Relaxed surfaces of Sc5SbTe4 (R-3m)

Miller indices refer to the conventional cell with roughly a = 4.1 Å, c = 50.7 Å. A slab's termination, or an adsorbate's site, needn't be the most stable one. Unless it was free, the lattice is the bulk crystal's, which may come from another functional.

A (01-12) slab with Sc4Te6 beyond the crystal's formula (Sb2Sc14Te14), relaxed in r2SCAN:
30
Lattice="4.1601 0 0 0 17.2804 0 0 0 27.5067" pbc="T T F"
Te 0 9.457 7.524
Sc 2.08 7.662 8.654
Sc 2.08 10.882 9.119
Te 0 5.757 9.314
Te 2.08 2.133 10.061
Te 0 12.556 10.24
Sc 0 0.357 11.205
Te 2.08 8.939 11.177
Sc 0 3.676 11.428
Sb 2.08 15.78 11.854
Sc 0 7.055 11.968
Sc 0 10.573 12.378
Te 2.08 5.216 12.931
Sc 0 14.097 12.874
Te 0 1.699 13.714
Te 2.08 12.076 13.793
Te 0 8.56 14.575
Sc 2.08 16.959 14.633
Sc 2.08 3.202 15.129
Sc 2.08 6.72 15.538
Sb 0 15.276 15.653
Sc 2.08 10.099 16.078
Te 0 4.836 16.33
Sc 2.08 13.418 16.302
Te 2.08 1.219 17.266
Te 0 11.642 17.446
Te 2.08 8.018 18.192
Sc 0 2.894 18.388
Sc 0 6.113 18.852
Te 2.08 4.318 19.983

A (01-12) slab with SbScTe2 beyond the crystal's formula (Sb4Sc16Te14), relaxed in r2SCAN:
34
Lattice="4.1601 0 0 0 17.2804 0 0 0 29.4127" pbc="T T F"
Te 0 2.639 7.561
Sc 2.08 0.775 8.685
Sc 2.08 4.059 9.119
Sb 0 16.169 9.287
Te 0 5.734 10.232
Sc 2.08 14.556 10.556
Te 0 12.579 11.146
Te 2.08 2.139 11.207
Te 2.08 8.973 11.846
Sc 0 0.201 12.019
Sc 0 3.807 12.459
Sc 0 7.166 12.807
Sb 2.08 15.813 13.066
Sc 0 10.466 13.232
Sc 0 13.925 13.757
Te 2.08 5.302 13.92
Te 0 1.765 14.651
Te 2.08 12.011 14.762
Te 0 8.473 15.493
Sc 2.08 17.131 15.656
Sc 2.08 3.31 16.181
Sb 0 15.242 16.346
Sc 2.08 6.61 16.606
Sc 2.08 9.968 16.953
Sc 2.08 13.574 17.393
Te 0 4.802 17.566
Te 0 11.636 18.206
Te 2.08 1.196 18.266
Sc 0 16.5 18.857
Te 2.08 8.041 19.181
Sb 2.08 14.886 20.126
Sc 0 9.716 20.294
Sc 0 13 20.727
Te 2.08 11.136 21.852

A (01-12) slab with Sc4Te6 beyond the crystal's formula (Sb6Sc34Te30), relaxed in r2SCAN:
70
Lattice="4.1601 0 0 0 34.5609 0 0 0 29.4127" pbc="T T F"
Te 0 2.726 7.481
Te 0 9.474 8.415
Te 0 26.739 8.369
Sc 2.08 0.862 8.633
Sc 2.08 4.097 9.006
Sb 0 33.509 9.171
Sc 2.08 7.711 9.489
Sc 2.08 24.962 9.576
Sc 2.08 28.133 9.888
Sc 2.08 10.871 10.07
Te 0 23.049 10.216
Te 0 5.761 10.307
Sc 2.08 31.961 10.433
Te 2.08 19.407 11.001
Te 0 29.88 11.122
Te 2.08 2.199 11.161
Te 0 12.527 11.195
Sc 0 0.212 11.92
Te 2.08 8.901 12.097
Te 2.08 26.29 12.068
Sc 0 17.639 12.167
Sc 0 20.959 12.355
Sc 0 3.764 12.507
Sb 2.08 15.773 12.813
Sc 0 24.36 12.833
Sc 0 7.076 12.974
Sb 2.08 33.107 12.993
Sc 0 10.54 13.335
Sc 0 27.882 13.346
Sc 0 14.082 13.833
Te 2.08 22.513 13.836
Sc 0 31.287 13.8
Te 2.08 5.259 13.95
Te 0 1.67 14.612
Te 2.08 12.051 14.747
Te 0 19.005 14.665
Te 2.08 29.386 14.801
Te 0 25.797 15.462
Te 0 8.542 15.577
Sc 2.08 16.974 15.58
Sc 2.08 34.33 15.613
Sc 2.08 3.173 16.067
Sc 2.08 20.515 16.078
Sc 2.08 23.979 16.438
Sb 0 32.51 16.42
Sc 2.08 6.696 16.579
Sb 0 15.283 16.6
Sc 2.08 27.291 16.906
Sc 2.08 10.097 17.058
Sc 2.08 13.417 17.246
Te 0 4.766 17.345
Te 0 22.155 17.316
Sc 2.08 30.843 17.492
Te 2.08 18.529 18.218
Te 2.08 1.176 18.291
Te 0 28.857 18.251
Te 0 11.649 18.412
Sc 0 33.656 18.979
Te 2.08 25.294 19.105
Te 2.08 8.006 19.197
Sc 0 20.185 19.342
Sc 0 2.922 19.525
Sc 0 6.093 19.837
Sc 0 23.344 19.923
Sb 2.08 32.108 20.242
Sc 0 26.959 20.407
Sc 0 30.193 20.78
Te 2.08 4.317 21.044
Te 2.08 21.582 20.998
Te 2.08 28.329 21.932

A (01-12) slab with Sc10Te14 beyond the crystal's formula (Sb4Sc30Te30), relaxed in r2SCAN:
64
Lattice="8.3202 0 0 0 17.2804 0 0 0 28.9294" pbc="T T F"
Te 8.309 13.793 7.677
Te 2.104 9.881 8.161
Te 6.22 9.879 8.16
Sc 4.162 8.129 9.347
Sc 0.002 8.155 9.303
Sc 0.002 11.557 9.416
Sc 4.164 11.296 9.691
Te 2.059 6.245 10.012
Te 6.264 6.247 10.019
Sc 0.004 14.624 10.231
Te 4.16 2.668 10.746
Te 0.003 2.631 10.768
Te 2.168 12.992 11.013
Te 6.162 12.986 11.026
Te 0.001 9.539 11.768
Sc 2.13 0.884 11.907
Sc 6.191 0.881 11.896
Te 4.161 9.452 11.852
Sc 2.075 4.2 12.131
Sc 6.247 4.201 12.129
Sc 2.051 7.592 12.644
Sb 0.001 16.312 12.577
Sb 4.159 16.254 12.551
Sc 6.271 7.598 12.651
Sc 2.096 11.029 13.153
Sc 6.226 11.014 13.167
Te 0.005 5.753 13.633
Te 4.156 5.768 13.618
Sc 2.081 14.573 13.637
Sc 6.237 14.578 13.637
Te 2.079 2.223 14.41
Te 6.241 2.211 14.392
Te 0.001 12.553 14.52
Te 4.159 12.566 14.537
Sc 4.163 0.199 15.292
Sc 8.319 0.204 15.292
Te 2.075 9.024 15.297
Te 6.244 9.009 15.311
Sc 8.305 3.748 15.777
Sc 4.175 3.763 15.762
Sc 0.029 7.184 16.286
Sc 4.129 7.178 16.278
Sb 2.079 15.745 16.353
Sb 6.241 15.803 16.379
Sc 0.005 10.576 16.798
Sc 4.154 10.575 16.801
Sc 4.209 13.896 17.033
Sc 8.27 13.892 17.022
Te 6.24 5.325 17.078
Te 2.079 5.238 17.161
Te 4.238 1.791 17.904
Te 8.232 1.785 17.917
Te 2.077 12.146 18.161
Te 6.241 12.109 18.183
Sc 2.076 0.153 18.699
Te 0.021 8.532 18.917
Te 4.137 8.53 18.911
Sc 6.236 3.48 19.238
Sc 2.078 3.22 19.514
Sc 2.078 6.622 19.627
Sc 6.238 6.648 19.582
Te 4.18 4.897 20.769
Te 8.296 4.896 20.768
Te 2.091 0.983 21.252

A (01-12) slab with Sc10Te12 beyond the crystal's formula (Sb4Sc30Te28), relaxed in r2SCAN:
62
Lattice="4.1601 0 0 0 34.5609 0 0 0 27.5067" pbc="T T F"
Te 0 9.484 7.504
Te 0 26.738 7.479
Sc 2.08 24.934 8.586
Sc 2.08 7.724 8.732
Sc 2.08 10.891 9.017
Sc 2.08 28.143 9.09
Te 0 23.009 9.212
Te 0 5.841 9.412
Sc 2.08 14.588 9.598
Te 2.08 19.33 9.88
Te 2.08 2.206 10.136
Te 0 12.635 10.228
Te 0 29.816 10.218
Sc 0 17.484 10.894
Te 2.08 26.174 11.125
Te 2.08 9.061 11.22
Sc 0 20.882 11.249
Sc 0 0.407 11.254
Sc 0 3.737 11.518
Sc 0 24.27 11.889
Sb 2.08 33.087 11.869
Sb 2.08 15.817 12.044
Sc 0 7.167 12.055
Sc 0 27.806 12.336
Sc 0 10.645 12.476
Te 2.08 22.406 12.812
Sc 0 31.372 12.85
Sc 0 13.995 12.897
Te 2.08 5.302 12.999
Te 0 18.937 13.542
Te 2.08 29.325 13.737
Te 0 1.731 13.769
Te 2.08 12.119 13.965
Te 0 25.753 14.508
Sc 2.08 17.06 14.61
Te 0 8.649 14.695
Sc 2.08 34.245 14.657
Sc 2.08 20.41 15.03
Sc 2.08 3.249 15.17
Sb 0 15.239 15.463
Sc 2.08 23.888 15.452
Sc 2.08 6.786 15.617
Sb 0 32.529 15.638
Sc 2.08 27.319 15.988
Sc 2.08 10.174 16.258
Te 0 21.994 16.287
Sc 2.08 30.648 16.253
Te 0 4.882 16.382
Sc 2.08 13.571 16.613
Te 2.08 1.239 17.289
Te 2.08 18.421 17.278
Te 0 28.849 17.371
Te 0 11.726 17.627
Sc 0 16.467 17.909
Te 2.08 25.214 18.095
Te 2.08 8.046 18.295
Sc 0 2.912 18.417
Sc 0 20.164 18.489
Sc 0 23.332 18.774
Sc 0 6.122 18.921
Te 2.08 4.318 20.028
Te 2.08 21.572 20.002

A (01-12) slab with Sc4Te8 beyond the crystal's formula (Sb6Sc34Te32), relaxed in r2SCAN:
72
Lattice="4.1601 0 0 0 34.5609 0 0 0 29.4127" pbc="T T F"
Te 0 2.827 7.473
Te 2.08 30.353 7.739
Te 0 9.512 8.407
Te 0 26.6 8.394
Sc 2.08 0.949 8.586
Sc 2.08 4.163 9.027
Sb 0 33.648 9.174
Sc 2.08 7.752 9.474
Sc 2.08 24.912 9.596
Sc 2.08 28.383 9.56
Sc 2.08 10.898 10.07
Sc 2.08 31.831 10.076
Te 0 23.001 10.239
Te 0 5.814 10.321
Te 2.08 19.399 11.002
Te 2.08 2.228 11.15
Te 0 12.543 11.204
Te 0 29.833 11.237
Sc 0 0.208 11.918
Te 2.08 26.366 12.018
Te 2.08 8.926 12.093
Sc 0 17.633 12.163
Sc 0 20.958 12.354
Sc 0 3.78 12.504
Sb 2.08 15.769 12.811
Sc 0 24.399 12.834
Sb 2.08 33.02 12.855
Sc 0 7.114 12.992
Sc 0 10.548 13.34
Sc 0 27.866 13.467
Sc 0 14.085 13.839
Te 2.08 22.52 13.825
Te 2.08 5.292 13.937
Sc 0 31.328 13.896
Te 0 1.655 14.56
Te 0 19 14.66
Te 2.08 12.056 14.752
Te 2.08 29.401 14.853
Te 0 25.764 15.476
Sc 2.08 34.288 15.516
Te 0 8.535 15.587
Sc 2.08 16.97 15.574
Sc 2.08 3.19 15.945
Sc 2.08 20.507 16.073
Sc 2.08 23.942 16.42
Sc 2.08 6.657 16.578
Sb 0 15.286 16.602
Sb 0 32.597 16.557
Sc 2.08 27.275 16.908
Sc 2.08 10.097 17.059
Sc 2.08 13.423 17.25
Te 0 22.129 17.32
Te 0 4.69 17.394
Sc 2.08 30.847 17.494
Te 2.08 1.222 18.176
Te 2.08 18.512 18.209
Te 0 28.828 18.263
Te 0 11.657 18.411
Te 2.08 25.242 19.092
Te 2.08 8.055 19.174
Sc 0 20.157 19.343
Sc 0 33.786 19.337
Sc 0 6.144 19.816
Sc 0 2.672 19.853
Sc 0 23.304 19.939
Sb 2.08 31.969 20.239
Sc 0 26.892 20.386
Sc 0 30.107 20.826
Te 2.08 4.456 21.019
Te 2.08 21.543 21.006
Te 0 0.703 21.674
Te 2.08 28.229 21.939
